Relaxed structures from a DFT study of interstitial H in amorphous In-Ga-Zn oxide (In:Ga:Zn = 1:3:6)

They can include metastable forms and reference structures, such as a clean host or a free molecule. Learned potentials proposed many of the starting structures, and made any amorphous part.

A periodic cell (Ga21HIn7O84Zn42, charge -1), relaxed in HSE06:
155
Lattice="12.4841 0 0 0 12.4841 0 0 0 12.4841" pbc="T T T"
O 6.928 3.089 0.17
Zn 1.13 5.235 0.182
Ga 3.553 7.715 0.202
Zn 11.43 3.629 0.494
Zn 6.269 4.884 0.654
O 0.207 10.599 0.676
O 1.486 0.52 0.751
O 9.715 2.718 0.841
Zn 2.327 11.171 0.901
O 2.428 6.317 1.128
O 8.116 0.256 1.292
O 11.311 0.45 1.333
In 10.593 6.861 1.349
O 8.894 5.62 1.39
O 0.031 8.036 1.358
O 2.976 9.319 1.352
O 4.74 1.305 1.535
O 0.729 3.755 1.47
O 4.883 7.342 1.545
O 6.237 10.14 1.461
Zn 6.629 1.749 1.557
Zn 3.954 3.123 1.659
Ga 9.713 1.152 1.857
O 9.941 8.773 2.018
O 5.217 4.572 2.257
H 3.095 9.308 2.306
Ga 0.568 0.228 2.364
Ga 5.515 8.777 2.449
Zn 3.853 5.997 2.52
Zn 1.087 6.864 2.5
In 11.803 9.519 2.594
Zn 7.334 11.349 2.586
Zn 8.862 4.178 2.657
Zn 4.004 0.127 2.936
O 2.285 11.756 2.876
O 7.555 2.597 3.032
Ga 1.251 3.291 3.145
O 11.76 6.332 3.075
O 3.072 3.247 3.446
Ga 8.768 8.903 3.402
O 0.477 1.681 3.503
O 6.978 8.351 3.495
O 12.147 11.348 3.47
O 5.839 12.098 3.461
O 10.53 3.646 3.576
O 9.782 0.856 3.683
O 8.722 10.683 3.735
Zn 6.253 3.896 3.83
O 2.554 6.755 3.878
O 4.541 9.269 3.923
Ga 11.505 5.004 4.242
Zn 11.254 2.009 4.341
O 7.838 4.904 4.363
Zn 7.38 6.697 4.439
Zn 1.576 10.811 4.434
Zn 10.363 11.503 4.401
O 9.143 7.522 4.526
Zn 8.281 1.72 4.581
O 0.781 4.444 4.579
O 11.596 8.87 4.711
Zn 2.905 8.649 4.753
O 3.987 0.855 4.927
Ga 3.718 2.71 5.115
Ga 5.576 12.427 5.197
Ga 1.86 5.835 5.343
O 5.443 3.244 5.463
Ga 10.634 7.53 5.523
In 5.842 9.148 5.609
O 10.74 5.604 5.838
O 7.157 0.627 5.879
Zn 0.662 8.9 5.944
O 1.313 11.915 5.923
Zn 8.88 4.766 6.031
O 6.507 7.13 6.147
O 11.386 1.774 6.213
O 8.7 2.814 6.209
O 0.625 6.877 6.237
O 3.288 5.234 6.316
O 5.102 11.054 6.316
O 10.282 11.338 6.347
O 4.033 8.2 6.376
Zn 2.713 0.458 6.529
O 2.462 2.488 6.46
Zn 6.756 2.491 6.735
O 7.577 9.669 6.723
Zn 4.774 6.406 6.848
Zn 12.156 11.939 6.875
Zn 0.547 2.325 7.036
In 8.242 11.64 7.039
O 10.035 7.947 7.235
Ga 9.98 2.06 7.359
Zn 12.068 5.763 7.443
In 7.984 7.612 7.599
Zn 10.419 9.765 7.641
O 12.381 9.86 7.598
Zn 2.691 4.055 7.723
O 8.464 5.489 7.848
O 0.72 4.121 7.913
Zn 3.31 8.861 7.947
O 3.966 0.519 8.023
Ga 5.012 11.488 8.129
O 9.224 0.635 8.212
O 0.343 0.733 8.21
O 6.711 2.723 8.597
O 10.515 3.232 8.644
O 5.304 6.018 8.676
O 1.817 8.036 8.748
O 6.761 11.812 8.652
Zn 5.698 4.227 8.911
O 4.276 10.086 9.01
Ga 9.518 4.702 9.108
O 3.776 3.497 9.243
Ga 0.609 9.359 9.216
O 11.191 5.688 9.256
O 9.469 10.405 9.305
O 7.207 8.271 9.405
Ga 3.776 1.633 9.492
Zn 7.436 10.157 9.606
Zn 6.902 1.108 9.687
Zn 10.131 12.321 9.687
Ga 0.933 0.079 9.788
In 12.383 3.935 9.81
O 1.525 10.812 9.901
Zn 2.234 6.912 10.24
O 2.229 1.211 10.419
In 5.708 7.188 10.412
O 11.947 8.7 10.54
O 5.16 1.168 10.567
O 1.464 5.171 10.692
Zn 3.229 10.122 10.689
O 11.777 12.4 10.669
O 9.044 4.337 10.855
Zn 11.317 6.785 10.85
O 8.468 1.109 11.012
Zn 3.354 4.439 11.017
Zn 10 9.343 10.965
O 3.898 6.333 11.207
O 12.31 2.798 11.44
O 7.004 10.997 11.37
O 2.265 8.485 11.478
O 4.911 8.796 11.584
O 6.705 5.937 11.671
O 9.747 7.564 11.727
Ga 8.535 2.848 11.834
Zn 8.563 6.032 11.94
O 9.873 11.051 12.026
O 3.95 11.386 12.129
Ga 8.324 12.034 12.064
Zn 4.187 0.93 12.185
Zn 1.485 2.129 12.187
Zn 0.582 8.935 12.231
Ga 5.525 10.372 12.288
O 3.266 3.048 12.352
O 11.662 5.602 12.437
Ga 11.569 11.819 12.386

A periodic cell (Ga21In7O84Zn42), relaxed in r2SCAN:
154
Lattice="12.4841 0 0 0 12.4841 0 0 0 12.4841" pbc="T T T"
O 6.889 3.164 0.199
Zn 1.105 5.233 0.179
Ga 3.553 7.766 0.283
O 1.131 0.461 0.447
Zn 11.393 3.661 0.492
Zn 6.266 4.984 0.723
O 0.214 10.589 0.669
O 9.678 2.773 0.863
Zn 2.365 10.899 0.928
O 2.374 6.318 1.171
O 8.085 0.27 1.287
O 11.198 0.411 1.302
O 8.792 5.654 1.398
In 10.499 6.905 1.379
O 12.434 8.06 1.405
O 4.736 1.323 1.493
Zn 6.617 1.79 1.54
O 0.689 3.768 1.486
O 3.284 9.27 1.492
O 6.112 10.261 1.537
Zn 3.921 3.126 1.614
O 4.935 7.298 1.618
Ga 9.652 1.192 1.863
O 9.823 8.869 1.985
Ga 0.434 0.305 2.214
O 5.17 4.533 2.276
Ga 5.049 8.996 2.399
Zn 3.831 5.966 2.477
Zn 0.992 6.842 2.488
In 11.698 9.621 2.545
Zn 8.813 4.182 2.635
Zn 7.258 11.423 2.607
O 2.255 11.944 2.662
Zn 4.049 0.121 2.862
O 7.562 2.592 3.029
Ga 1.226 3.273 3.141
O 11.683 6.33 3.103
Ga 8.565 8.964 3.328
O 3.044 3.124 3.426
O 0.444 1.649 3.502
O 12.173 11.426 3.476
O 5.836 12.308 3.514
O 10.482 3.61 3.56
O 6.747 8.475 3.559
O 9.743 0.85 3.694
Zn 6.208 3.848 3.839
O 8.629 10.733 3.769
O 2.458 6.747 3.901
O 4.406 9.594 4.045
Ga 11.465 4.957 4.229
Zn 1.666 11.204 4.243
Zn 7.268 6.734 4.334
Zn 11.199 1.992 4.358
O 7.748 4.932 4.361
O 9.067 7.548 4.377
Zn 10.302 11.523 4.385
Zn 8.196 1.665 4.587
O 0.753 4.41 4.604
Zn 3.174 8.342 4.634
O 11.704 8.835 4.657
O 3.736 0.628 5.021
Ga 3.65 2.542 5.091
Ga 5.484 12.423 5.27
O 5.404 3.002 5.391
Ga 1.813 5.792 5.4
Ga 10.578 7.533 5.353
In 5.901 9.176 5.581
O 10.698 5.61 5.796
O 7.12 0.598 5.926
Zn 8.819 4.759 6
O 1.499 10.654 5.953
O 6.472 7.127 6.127
Zn 0.529 8.896 6.146
O 11.393 1.753 6.236
O 8.678 2.793 6.197
O 3.293 5.23 6.31
O 0.645 6.92 6.274
O 10.346 11.257 6.308
O 3.993 8.194 6.375
O 5.168 11.02 6.391
O 2.443 2.46 6.479
Zn 2.607 0.367 6.713
O 7.648 9.638 6.74
Zn 6.728 2.451 6.755
Zn 12.238 11.578 6.807
Zn 0.532 2.422 6.898
Zn 4.761 6.416 6.868
O 10.028 7.859 7.116
In 8.256 11.62 7.061
Ga 9.952 2.046 7.364
Zn 11.957 5.86 7.43
In 7.96 7.564 7.592
O 0.878 0.397 7.714
Zn 2.701 4.064 7.734
Zn 10.276 9.656 7.655
O 8.415 5.444 7.834
O 12.221 9.786 7.777
O 0.708 4.155 7.858
Zn 3.283 8.916 7.935
O 4.039 0.511 8.023
O 9.287 0.579 8.23
Ga 5.07 11.47 8.195
O 6.737 2.739 8.607
O 10.515 3.233 8.629
O 5.299 6.043 8.682
O 6.81 11.806 8.716
O 1.821 8.029 8.759
Zn 5.77 4.276 8.907
O 4.32 10.047 9.03
Ga 9.492 4.691 9.101
O 3.825 3.55 9.229
O 11.15 5.722 9.245
Ga 0.612 9.317 9.316
O 9.433 10.324 9.292
Ga 3.821 1.688 9.449
O 7.219 8.244 9.417
Ga 1.07 0.019 9.55
Zn 6.936 1.12 9.696
Zn 7.437 10.119 9.659
Zn 10.136 12.184 9.732
In 12.378 3.972 9.778
O 1.617 10.775 9.856
O 2.148 1.351 10.178
Zn 2.246 6.921 10.267
In 5.68 7.217 10.425
O 11.924 12.458 10.422
O 5.169 1.161 10.54
O 11.927 8.676 10.604
O 1.463 5.174 10.7
Zn 3.279 10.072 10.716
O 9.042 4.383 10.863
Zn 11.27 6.771 10.881
O 8.425 1.187 11.03
Zn 3.376 4.456 11.021
Zn 10.015 9.39 11.019
O 3.882 6.349 11.26
O 12.252 2.838 11.425
O 7.067 10.979 11.426
O 2.237 8.492 11.527
O 4.913 8.841 11.592
O 6.675 5.928 11.658
Ga 8.49 2.909 11.848
O 9.718 7.607 11.763
O 10.021 11.268 11.783
Zn 8.523 6.079 11.915
Zn 1.469 2.132 12.013
O 3.915 11.42 12.13
Ga 8.383 12.087 12.053
Zn 4.247 0.923 12.161
O 3.228 2.998 12.304
Zn 0.536 8.886 12.269
Ga 5.532 10.424 12.309
Ga 11.882 12.044 12.25
O 11.63 5.632 12.476
